Relaxed structures from a DFT study of the fcc Ir(111) / one sheet of 2H-MoS2 / fcc Ir(111) junction

They can include metastable forms and reference structures, such as a clean host or a free molecule. Learned potentials proposed many of the starting structures, and made any amorphous part.

The stack (Ir40Mo3S6), relaxed in r2SCAN+rVV10 under constraints:
49
Lattice="5.4592 0 0 -2.7296 4.7278 0 0 0 39" pbc="T T F"
Ir 0 1.576 6.5
Ir 2.73 1.576 6.5
Ir -1.365 3.94 6.5
Ir 1.365 3.94 6.5
Ir 1.365 0.788 8.706
Ir 4.094 0.788 8.706
Ir 0 3.152 8.706
Ir 2.73 3.152 8.706
Ir 0.003 0 10.894
Ir 2.729 0 10.895
Ir -1.364 2.363 10.912
Ir 1.365 2.362 10.895
Ir -0.016 1.553 13.105
Ir 2.721 1.602 13.104
Ir -1.334 3.936 13.105
Ir 1.367 3.939 13.095
Ir 1.367 0.785 15.209
Ir 4.023 0.788 15.322
Ir 0.036 3.085 15.323
Ir 2.769 3.212 15.322
S 3.306 0.766 17.571
S 0.411 2.478 17.57
S 3.106 3.842 17.571
Mo 1.364 0.787 19.076
Mo -1.365 2.363 19.155
Mo 1.364 3.937 19.221
S 3.107 0.881 20.733
S 0.411 2.247 20.732
S -2.154 3.958 20.733
Ir 2.762 1.511 22.981
Ir 0.04 1.639 22.982
Ir -1.438 3.944 22.981
Ir 1.366 3.942 23.094
Ir -0.01 0.028 25.201
Ir -1.365 2.366 25.203
Ir 1.392 2.364 25.2
Ir -0.016 4.709 25.201
Ir 1.364 0.791 27.392
Ir 4.093 0.79 27.408
Ir 0 3.154 27.409
Ir 2.728 3.155 27.408
Ir -0.002 1.58 29.597
Ir 2.728 1.58 29.597
Ir -1.366 3.943 29.597
Ir 1.363 3.943 29.597
Ir -0.002 0.004 31.803
Ir 2.728 0.004 31.803
Ir -1.366 2.368 31.803
Ir 1.363 2.368 31.803

The stack (Ir40Mo3S6), relaxed in r2SCAN+rVV10 under constraints:
49
Lattice="5.4592 0 0 -2.7296 4.7278 0 0 0 39" pbc="T T F"
Ir 0 1.576 6.5
Ir 2.73 1.576 6.5
Ir -1.365 3.94 6.5
Ir 1.365 3.94 6.5
Ir 1.365 0.788 8.706
Ir 4.094 0.788 8.706
Ir 0 3.152 8.706
Ir 2.73 3.152 8.706
Ir 0.001 0 10.895
Ir -1.364 2.363 10.895
Ir 1.366 2.363 10.912
Ir 0.002 4.727 10.894
Ir -0.008 1.601 13.102
Ir 2.715 1.554 13.102
Ir -1.363 3.938 13.1
Ir 1.393 3.936 13.103
Ir 4.097 0.786 15.209
Ir 1.293 0.789 15.322
Ir 2.764 3.084 15.323
Ir 0.042 3.212 15.322
S 0.579 0.802 17.571
S 3.107 2.455 17.57
S 0.412 3.818 17.571
Mo 4.095 0.782 19.076
Mo 1.366 2.359 19.226
Mo -1.364 3.934 19.151
S 0.377 0.686 20.731
S 3.308 2.338 20.731
S 0.412 4.051 20.732
Ir 0.035 0.061 22.98
Ir 4.022 2.356 22.981
Ir 0.042 4.661 22.979
Ir 1.367 2.358 23.093
Ir 2.721 1.544 25.2
Ir -0.013 1.592 25.2
Ir -1.363 3.933 25.202
Ir 1.394 3.937 25.199
Ir 1.368 0.783 27.408
Ir 4.098 0.781 27.391
Ir 0.004 3.146 27.407
Ir 2.733 3.145 27.407
Ir -1.36 2.357 29.596
Ir 1.369 2.357 29.596
Ir -2.725 4.721 29.596
Ir 0.004 4.721 29.596
Ir 0.004 1.569 31.802
Ir 2.734 1.569 31.802
Ir -1.36 3.933 31.802
Ir 1.369 3.933 31.802

The stack (Ir39Mo3S6), relaxed in r2SCAN+rVV10 under constraints:
48
Lattice="5.4592 0 0 -2.7296 4.7278 0 0 0 39" pbc="T T F"
Ir 0 1.576 6.5
Ir 2.73 1.576 6.5
Ir -1.365 3.94 6.5
Ir 1.365 3.94 6.5
Ir 1.365 0.788 8.706
Ir 4.094 0.788 8.706
Ir 0 3.152 8.706
Ir 2.73 3.152 8.706
Ir -1.362 2.363 10.895
Ir 1.365 2.365 10.896
Ir -2.729 4.727 10.912
Ir 0 4.726 10.896
Ir 0.031 1.572 13.105
Ir 2.731 1.575 13.094
Ir -1.381 3.916 13.105
Ir 1.356 3.966 13.104
Ir 0.003 3.149 15.209
Ir 1.4 0.721 15.322
Ir 4.134 0.848 15.321
Ir 2.659 3.152 15.321
S 1.774 0.108 17.575
S 4.471 1.478 17.575
S 1.935 3.13 17.574
Mo -0.003 3.148 19.084
Mo 2.726 1.572 19.223
Mo 2.727 4.724 19.154
S -0.836 1.587 20.733
S 1.765 3.207 20.734
S -0.938 4.649 20.734
Ir -0.172 1.577 22.906
Ir 1.439 3.789 22.906
Ir -1.282 4.079 22.906
Ir 2.757 0.024 25.023
Ir 5.454 0.001 25.036
Ir 1.366 2.323 25.022
Ir 4.052 2.378 25.021
Ir 1.363 0.791 27.248
Ir 4.084 0.789 27.248
Ir 2.726 3.147 27.248
Ir -0.006 3.152 27.246
Ir -0.007 1.576 29.429
Ir 2.722 1.576 29.429
Ir -1.372 3.94 29.429
Ir 1.358 3.94 29.429
Ir 2.722 0 31.635
Ir 5.452 0 31.635
Ir 1.358 2.364 31.635
Ir 4.087 2.364 31.635

The stack (Ir39Mo3S6), relaxed in r2SCAN+rVV10 under constraints:
48
Lattice="5.4592 0 0 -2.7296 4.7278 0 0 0 39" pbc="T T F"
Ir 0 1.576 6.5
Ir 2.73 1.576 6.5
Ir -1.365 3.94 6.5
Ir 1.365 3.94 6.5
Ir 1.365 0.788 8.706
Ir 4.094 0.788 8.706
Ir 0 3.152 8.706
Ir 2.73 3.152 8.706
Ir -1.366 2.367 10.887
Ir 1.372 2.365 10.887
Ir 0.001 4.727 10.889
Ir 2.73 4.724 10.886
Ir 0.003 1.574 13.099
Ir 2.7 1.599 13.114
Ir -1.369 3.899 13.112
Ir 1.405 3.953 13.112
Ir 1.285 0.638 15.23
Ir 4.009 0.925 15.228
Ir 0.169 3.157 15.228
S 0.964 0.056 17.402
S 3.667 1.499 17.4
S 0.835 3.164 17.401
Mo 2.732 3.148 18.913
Mo 0.002 1.573 18.981
Mo 0.003 4.726 19.051
S 3.686 1.685 20.56
S 0.987 3.055 20.561
S -1.936 4.706 20.56
Ir 4.065 2.293 22.813
Ir 1.33 2.418 22.814
Ir -2.652 4.724 22.814
Ir 0.004 4.721 22.925
Ir 1.38 0.81 25.031
Ir 4.116 0.759 25.031
Ir -0.024 3.143 25.03
Ir 2.735 3.147 25.041
Ir 0.003 1.572 27.223
Ir 2.734 1.568 27.239
Ir -1.361 3.936 27.239
Ir 1.367 3.934 27.239
Ir 1.367 2.359 29.429
Ir 4.097 2.359 29.429
Ir 0.002 4.723 29.429
Ir 2.732 4.723 29.429
Ir 1.367 0.783 31.635
Ir 4.097 0.783 31.635
Ir 0.002 3.147 31.635
Ir 2.732 3.147 31.635

The stack (Ir40Mo3S6), relaxed in r2SCAN+rVV10 under constraints:
49
Lattice="5.4592 0 0 -2.7296 4.7278 0 0 0 39" pbc="T T F"
Ir 0 1.576 6.5
Ir 2.73 1.576 6.5
Ir -1.365 3.94 6.5
Ir 1.365 3.94 6.5
Ir 1.365 0.788 8.706
Ir 4.094 0.788 8.706
Ir 0 3.152 8.706
Ir 2.73 3.152 8.706
Ir -1.362 2.363 10.894
Ir 1.364 2.364 10.895
Ir -2.729 4.727 10.91
Ir 0 4.726 10.896
Ir 0.032 1.572 13.105
Ir 2.731 1.575 13.096
Ir -1.381 3.915 13.105
Ir 1.355 3.968 13.105
Ir 0.003 3.15 15.213
Ir 1.399 0.721 15.316
Ir 4.134 0.848 15.315
Ir 2.659 3.152 15.314
S 1.772 0.07 17.573
S 4.5 1.496 17.574
S 1.901 3.146 17.573
Mo 2.725 1.571 19.163
Mo -0.006 3.145 19.163
Mo 2.724 4.724 19.163
S 1.772 0.07 20.754
S 4.5 1.496 20.753
S 1.9 3.146 20.754
Ir 1.396 0.725 23.012
Ir 4.132 0.851 23.012
Ir 2.656 3.155 23.013
Ir 0 3.153 23.114
Ir 0.029 1.575 25.221
Ir 2.729 1.578 25.231
Ir -1.384 3.918 25.222
Ir 1.353 3.971 25.222
Ir -0.002 0.003 27.417
Ir 2.727 0.002 27.431
Ir -1.365 2.367 27.432
Ir 1.362 2.368 27.432
Ir 1.362 0.791 29.621
Ir 4.092 0.791 29.621
Ir -0.003 3.155 29.621
Ir 2.727 3.155 29.621
Ir -0.003 1.579 31.827
Ir 2.727 1.579 31.827
Ir -1.368 3.943 31.827
Ir 1.362 3.943 31.827

The stack (Ir38Mo3S6), relaxed in r2SCAN+rVV10 under constraints:
47
Lattice="5.4592 0 0 -2.7296 4.7278 0 0 0 39" pbc="T T F"
Ir 0 1.576 6.5
Ir 2.73 1.576 6.5
Ir -1.365 3.94 6.5
Ir 1.365 3.94 6.5
Ir 1.365 0.788 8.706
Ir 4.094 0.788 8.706
Ir 0 3.152 8.706
Ir 2.73 3.152 8.706
Ir 0.004 0.004 10.886
Ir 2.727 0 10.887
Ir -1.364 2.364 10.889
Ir 1.369 2.359 10.887
Ir 0.007 1.534 13.116
Ir 2.693 1.592 13.116
Ir 1.367 3.941 13.093
Ir -1.328 3.965 13.114
Ir 3.938 0.789 15.228
Ir 0.078 3.01 15.227
Ir 2.815 3.283 15.227
S 3.263 0.762 17.399
S 0.439 2.436 17.398
S 3.131 3.881 17.398
Mo 1.367 0.784 18.907
Mo -1.361 2.359 18.973
Mo 1.367 3.935 19.05
S 3.139 0.843 20.554
S 0.431 2.288 20.555
S -2.196 3.948 20.553
Ir 2.81 1.425 22.726
Ir 0.089 1.713 22.726
Ir -1.529 3.939 22.725
Ir 5.424 0.013 24.841
Ir 1.4 2.386 24.843
Ir 0.008 4.685 24.842
Ir -1.363 2.364 24.854
Ir 1.365 0.786 27.066
Ir 4.097 0.781 27.067
Ir 0.004 3.153 27.067
Ir 2.726 3.151 27.066
Ir 0 1.574 29.248
Ir 2.729 1.574 29.248
Ir -1.365 3.938 29.248
Ir 1.364 3.938 29.248
Ir 1.364 2.362 31.454
Ir 4.094 2.362 31.454
Ir 0 4.726 31.454
Ir 2.729 4.726 31.454

One of the parted halves (Ir20Mo3S6), relaxed in r2SCAN+rVV10 with the first 8 atoms held:
29
Lattice="5.4592 0 0 -2.7296 4.7278 0 0 0 39" pbc="T T F"
Ir 0 1.576 6.5
Ir 2.73 1.576 6.5
Ir -1.365 3.94 6.5
Ir 1.365 3.94 6.5
Ir 1.365 0.788 8.706
Ir 4.094 0.788 8.706
Ir 0 3.152 8.706
Ir 2.73 3.152 8.706
Ir 0.001 0.001 10.898
Ir 1.366 2.363 10.911
Ir 4.093 2.361 10.898
Ir 0.004 4.725 10.896
Ir 2.712 1.55 13.103
Ir -0.009 1.603 13.103
Ir -1.363 3.938 13.096
Ir 1.398 3.933 13.104
Ir 4.099 0.784 15.204
Ir 1.29 0.789 15.322
Ir 2.77 3.08 15.326
Ir 0.042 3.215 15.321
S 0.563 0.791 17.584
S 3.129 2.461 17.586
S 0.4 3.846 17.584
Mo 4.093 0.789 19.114
Mo 1.363 2.367 19.201
Mo -1.365 3.943 19.195
S 0.424 0.789 20.731
S 3.2 2.341 20.731
S 0.468 3.97 20.732

One of the parted halves (Ir20), relaxed in r2SCAN+rVV10 with the first 8 atoms held:
20
Lattice="5.4592 0 0 -2.7296 4.7278 0 0 0 39" pbc="T T F"
Ir -1.36 2.357 29.596
Ir 1.369 2.357 29.596
Ir -2.725 4.721 29.596
Ir 0.004 4.721 29.596
Ir 0.004 1.569 31.802
Ir 2.734 1.569 31.802
Ir -1.36 3.933 31.802
Ir 1.369 3.933 31.802
Ir 1.367 2.357 23.037
Ir 4.095 2.359 23.036
Ir -2.727 4.723 23.035
Ir 0.002 4.723 23.037
Ir 0 1.568 25.194
Ir 2.729 1.57 25.195
Ir -1.366 3.932 25.194
Ir 1.363 3.933 25.193
Ir 1.367 0.781 27.4
Ir 4.096 0.781 27.4
Ir 0.001 3.145 27.399
Ir 2.732 3.145 27.399
